Triclinic LaLu3S4TeSe from first principles

LaLu3S4TeSe was built from Y2S2Se (Immm; itself a constructed crystal) by replacing 50% of the Se by Te in an ordered pattern, then replacing Y by Lu, then replacing 25% of the Lu by La in an ordered pattern.

How was it computed?
Structure relaxed by HSE06 in a DFT program. Relaxed separately: r2SCAN and r2SCAN+D4+SOC.

Computing times, on virtual CPUs of a shared AMD EPYC server
Method | k-points | One run
HSE06 | 3×3×3 | 1.8 min on 2 CPUs
r2SCAN | 5×4×5 | 2.3 min on 2 CPUs
r2SCAN+D4+SOC | 5×4×5 | 1.9 min on 6 CPUs
One run is the wall time to compute the 10-atom cell from scratch, at fixed geometry with those k-points, plus any analysis of its bands, orbitals and charges, which differs between methods. Semilocal runs correct the energies, forces and stresses of HSE06 for a coarse k-mesh, and a single run's time leaves them out.

The formation energy's elemental references include the S8 molecule. The HSE06 k-mesh is coarse, which can put its gap about 0.05 eV off.

Where are the atoms?
Triclinic, P1 (No. 1), with a = 6.745 Å, b = 6.759 Å, c = 7.382 Å, α = 63.4°, β = 83.6°, γ = 75.3°
S (0.759, 0.541, 0.401), (0.242, 0.063, 0.393), (0.758, 0.969, 0.581), (0.248, 0.447, 0.593)
Te (0.743, 0.216, 0.010)
Se (0.246, 0.758, 0.013)
La (0.497, 0.671, 0.687)
Lu (0.004, 0.164, 2/3), (0.008, 0.825, 0.330), (0.495, 0.347, 0.325)

What does the calculation predict?
Property | HSE06 | r2SCAN | r2SCAN+D4+SOC
Band gap (eV) | 2.64 | 2.17 | n/a
Formation energy (eV/atom) | −2.132 | −2.191 | −2.223
Volume per atom (Å³) | 29.11 | 28.86 | 28.49
Harmonic-mean electron mass (m_e) | n/a | 0.449 | n/a

In HSE06 the gap is indirect.

What is known of its stability?
At 0 K, HSE06 finds no imaginary vibration at the zone centre. Its HSE06 energy of mixing from Lu4S4TeSe and La4S4TeSe in the C2/m structure is +20 meV/atom.